Relaxed structures: I4/mcm Ni2B(211) on P42/mnm RuO2(110)

3 cells of Ni2B(211) on 4 of RuO2(110), with [11-3] along [1-11]; the film is strained by +2.7% and −2.1% in the plane and +0.1% along its normal. The learned potential PET-MAD placed the film on the substrate, for up to three pairs of terminations. DFT then relaxed up to 6 Å on each side of the interface, with the rest of the substrate held and the rest of the film rigid, and the same atoms of each slab alone.

The interface (36 B, 72 Ni, 64 O and 32 Ru atoms), relaxed in r2SCAN+rVV10:
204
Lattice="3.1103 6.3195 0 -9.3307 6.3195 0 0 0 38.4" pbc="T T F"
O -0.004 0.005 7.501
O -6.225 6.324 7.501
O -3.115 6.324 7.501
O -0.004 6.324 7.501
O -1.554 1.961 8.625
O -4.663 4.363 8.624
O -1.553 4.363 8.624
O 1.558 4.363 8.624
Ru -7.778 6.32 8.593
Ru -4.668 6.321 8.593
Ru -1.557 6.321 8.593
Ru 1.553 6.321 8.593
O -7.775 8.28 8.625
O -4.664 8.28 8.625
O -1.554 8.28 8.625
O -4.663 10.682 8.624
Ru -3.108 3.162 8.77
Ru 0.002 3.162 8.77
Ru -6.218 9.482 8.77
Ru -3.108 9.482 8.77
O 0.002 0.001 9.883
O -6.219 6.321 9.883
O -3.109 6.321 9.883
O 0.002 6.321 9.883
O -3.111 3.159 10.639
O -0.001 3.159 10.639
O -6.222 9.479 10.639
O -3.111 9.479 10.639
Ru 0.001 0.002 11.823
O -1.554 1.221 11.838
O -4.664 5.1 11.839
O -1.553 5.1 11.839
O 1.557 5.1 11.839
Ru -6.219 6.322 11.823
Ru -3.109 6.322 11.823
Ru 0.001 6.322 11.823
O -7.774 7.54 11.838
O -4.664 7.54 11.838
O -1.554 7.54 11.838
O -4.664 11.42 11.839
Ru -4.666 3.16 11.853
Ru -1.555 3.16 11.853
Ru 1.555 3.16 11.853
Ru -4.666 9.48 11.853
O -3.11 3.16 13.072
O 0 3.16 13.072
O -6.22 9.479 13.072
O -3.11 9.479 13.072
O 0 0 13.773
O -6.221 6.319 13.773
O -3.11 6.319 13.773
O 0 6.32 13.773
O -1.542 1.93 14.97
Ru -3.107 3.168 14.955
Ru 0.008 3.161 14.984
O -4.674 4.397 15.007
O -1.555 4.398 15.004
O 1.555 4.397 15.024
Ru -7.767 6.324 15.046
Ru -4.675 6.325 15.041
Ru -1.56 6.334 15.017
Ru 1.562 6.331 15.022
O -7.765 8.246 15
O -4.661 8.248 15
O -1.557 8.252 14.97
Ru -6.218 9.479 15.005
Ru -3.115 9.482 14.985
O -4.67 10.717 15.025
O -3.117 6.331 16.25
O -0.001 6.326 16.228
O -9.324 6.327 16.261
O -6.219 6.351 16.298
O -3.105 3.055 16.834
O 0.012 3.078 16.899
O -3.114 9.449 16.906
O -6.207 9.406 16.968
Ru -1.593 3.05 18.034
Ru -1.515 9.399 18.03
Ru 1.532 3.15 18.105
O -4.619 5.024 18.149
O -1.571 4.98 18.065
O 1.529 5.037 18.121
O -1.576 7.489 18.133
Ru -4.62 9.503 18.123
O -1.564 1.147 18.172
Ru -3.083 6.241 18.208
Ru -0.028 6.238 18.175
O -4.651 11.402 18.184
Ru -6.239 12.575 18.243
Ru -6.188 6.268 18.321
O -7.807 7.53 18.517
O -4.606 7.545 18.503
O -3.116 2.839 19.338
O -6.217 9.598 19.436
O -2.777 9.544 19.638
O -0.377 3.3 19.682
Ni -4.155 7.222 20.422
Ni -8.206 7.274 20.431
Ni 0.029 7.495 20.542
B -6.332 10.476 20.503
B -5.366 4.13 20.573
B -0.97 4.197 20.579
Ni -2.033 5.914 20.746
Ni 2.127 5.977 20.755
Ni -3.203 3.832 20.903
Ni -6.214 5.909 20.852
Ni -4.288 10.174 21.042
Ni 1.052 3.89 21.079
Ni -0.972 2.115 21.32
B -4.194 5.49 21.314
B 0.021 5.652 21.304
Ni -6.235 8.414 21.274
Ni -2.155 8.386 21.304
B -5.245 11.853 21.34
B -7.269 7.03 22.327
B -3.173 6.97 22.267
B 1.04 7.037 22.29
Ni -5.176 4.095 22.575
Ni -1.019 4.14 22.577
Ni -6.222 10.425 22.567
Ni 0.04 0.37 22.804
Ni -3.075 2.503 22.841
Ni -5.159 6.685 22.827
Ni -1.036 6.711 22.807
Ni 1.072 2.48 22.879
Ni -4.125 8.789 22.875
Ni -3.09 5.106 23.127
Ni -7.245 5.112 23.175
Ni 1.069 5.142 23.162
B -0.99 2.196 23.333
B -6.176 8.482 23.313
B -2.026 8.492 23.328
B -4.079 3.678 24.32
B 0.063 3.69 24.317
B -5.127 9.998 24.322
Ni -7.183 7.093 24.465
Ni -3.036 7.079 24.451
Ni 1.11 7.107 24.452
Ni -2.02 3.384 24.782
Ni -5.101 5.475 24.804
Ni -0.952 5.488 24.797
Ni -7.19 9.701 24.784
Ni -3.047 9.692 24.781
Ni -6.145 11.809 24.805
Ni 0.076 1.761 25.113
Ni -5.104 8.075 25.115
Ni -0.96 8.077 25.106
B -7.155 5.17 25.276
B -3.008 5.17 25.276
B 1.139 5.17 25.276
B -6.113 6.658 26.26
B -1.966 6.658 26.26
B 2.181 6.658 26.26
Ni -4.027 3.75 26.421
Ni 0.12 3.75 26.421
Ni -5.064 10.07 26.421
Ni -1.927 2.136 26.741
Ni -8.166 6.345 26.721
Ni -4.019 6.345 26.721
Ni 0.128 6.345 26.721
Ni -7.111 8.455 26.741
Ni -2.964 8.455 26.741
Ni -6.083 4.719 27.059
Ni -1.936 4.719 27.059
Ni 2.21 4.719 27.059
B 0.131 1.815 27.207
B -5.053 8.135 27.207
B -0.906 8.135 27.207
B -2.954 3.312 28.22
B 1.193 3.312 28.22
B -3.991 9.632 28.22
Ni -6.028 6.696 28.366
Ni -1.881 6.696 28.366
Ni 2.266 6.696 28.366
Ni -0.862 2.975 28.693
Ni -3.939 5.093 28.677
Ni 0.208 5.093 28.677
Ni -6.045 9.294 28.693
Ni -1.898 9.294 28.693
Ni -4.976 11.413 28.677
Ni -8.094 7.699 28.915
Ni -3.947 7.699 28.915
Ni 0.2 7.699 28.915
B -6.054 4.766 29.159
B -1.907 4.766 29.159
B 2.24 4.766 29.159
Ni -2.908 3.337 30.318
Ni 1.239 3.337 30.318
B -9.056 6.384 30.342
B -4.909 6.384 30.342
B -0.762 6.384 30.342
Ni -3.945 9.657 30.318
Ni -7.033 5.956 30.643
Ni -2.886 5.956 30.643
Ni 1.261 5.956 30.643
Ni -0.707 1.753 30.705
Ni -5.89 8.073 30.705
Ni -1.743 8.073 30.705
Ni -4.994 4.474 30.802
Ni -0.847 4.474 30.802
Ni -6.031 10.794 30.802
B -7.949 7.752 30.916
B -3.802 7.752 30.916
B 0.345 7.752 30.916

The strained slab of I4/mcm Ni2B(211) alone (36 B and 72 Ni atoms), relaxed in r2SCAN+rVV10:
108
Lattice="3.1103 6.3195 0 -9.3307 6.3195 0 0 0 24" pbc="T T F"
B -5.297 4.08 6.855
B -1.15 4.08 6.855
B -6.334 10.399 6.854
Ni -8.268 7.344 6.955
Ni -4.121 7.344 6.954
Ni 0.026 7.344 6.954
Ni -3.208 3.735 7.057
Ni 0.939 3.735 7.057
Ni -6.236 5.87 7.11
Ni -2.088 5.87 7.11
Ni 2.059 5.87 7.11
Ni -4.245 10.055 7.057
B -4.202 5.438 7.413
B -0.055 5.438 7.413
B -5.238 11.757 7.412
Ni -1.034 2.17 7.454
Ni -6.218 8.49 7.454
Ni -2.07 8.49 7.454
B -7.222 7.055 8.607
B -3.075 7.055 8.607
B 1.072 7.055 8.607
Ni -5.16 4.122 8.838
Ni -1.013 4.122 8.838
Ni -6.197 10.442 8.838
Ni 0.005 0.411 9.072
Ni -3.072 2.532 9.066
Ni 1.075 2.532 9.066
Ni -5.178 6.73 9.071
Ni -1.031 6.73 9.071
Ni -4.109 8.852 9.066
Ni -7.233 5.13 9.376
Ni -3.086 5.13 9.376
Ni 1.061 5.13 9.376
B -0.987 2.193 9.549
B -6.171 8.513 9.549
B -2.024 8.513 9.549
B -4.056 3.698 10.561
B 0.091 3.699 10.561
B -5.093 10.018 10.561
Ni -7.183 7.103 10.699
Ni -3.037 7.103 10.699
Ni 1.11 7.103 10.699
Ni -2 3.382 11.02
Ni -5.091 5.49 11.042
Ni -0.944 5.49 11.042
Ni -7.184 9.701 11.02
Ni -3.037 9.701 11.02
Ni -6.128 11.809 11.042
Ni 0.087 1.768 11.341
Ni -5.096 8.088 11.341
Ni -0.95 8.088 11.341
B -7.141 5.173 11.511
B -2.994 5.173 11.511
B 1.153 5.173 11.511
B -6.098 6.662 12.495
B -1.951 6.662 12.495
B 2.196 6.662 12.495
Ni -4.013 3.753 12.656
Ni 0.134 3.753 12.656
Ni -5.05 10.073 12.656
Ni -1.913 2.139 12.976
Ni -8.151 6.348 12.956
Ni -4.004 6.348 12.956
Ni 0.143 6.348 12.956
Ni -7.097 8.458 12.976
Ni -2.95 8.458 12.976
Ni -6.069 4.723 13.294
Ni -1.922 4.723 13.294
Ni 2.225 4.723 13.294
B 0.145 1.819 13.442
B -5.039 8.138 13.442
B -0.892 8.138 13.442
B -2.94 3.316 14.455
B 1.207 3.316 14.455
B -3.977 9.635 14.455
Ni -6.014 6.699 14.601
Ni -1.867 6.699 14.601
Ni 2.28 6.699 14.601
Ni -0.847 2.978 14.928
Ni -3.925 5.096 14.911
Ni 0.222 5.096 14.911
Ni -6.031 9.297 14.928
Ni -1.884 9.297 14.928
Ni -4.961 11.416 14.911
Ni -8.08 7.702 15.15
Ni -3.933 7.702 15.15
Ni 0.214 7.702 15.15
B -6.04 4.769 15.393
B -1.893 4.769 15.393
B 2.254 4.769 15.393
Ni -2.894 3.341 16.552
Ni 1.253 3.341 16.552
B -9.042 6.387 16.577
B -4.895 6.387 16.577
B -0.748 6.387 16.577
Ni -3.93 9.66 16.552
Ni -0.692 1.756 16.939
Ni -7.019 5.959 16.878
Ni -2.872 5.959 16.878
Ni 1.275 5.959 16.878
Ni -5.876 8.076 16.939
Ni -1.729 8.076 16.939
Ni -4.98 4.478 17.037
Ni -0.833 4.478 17.037
Ni -6.016 10.797 17.037
B -7.934 7.755 17.151
B -3.787 7.755 17.151
B 0.36 7.755 17.151
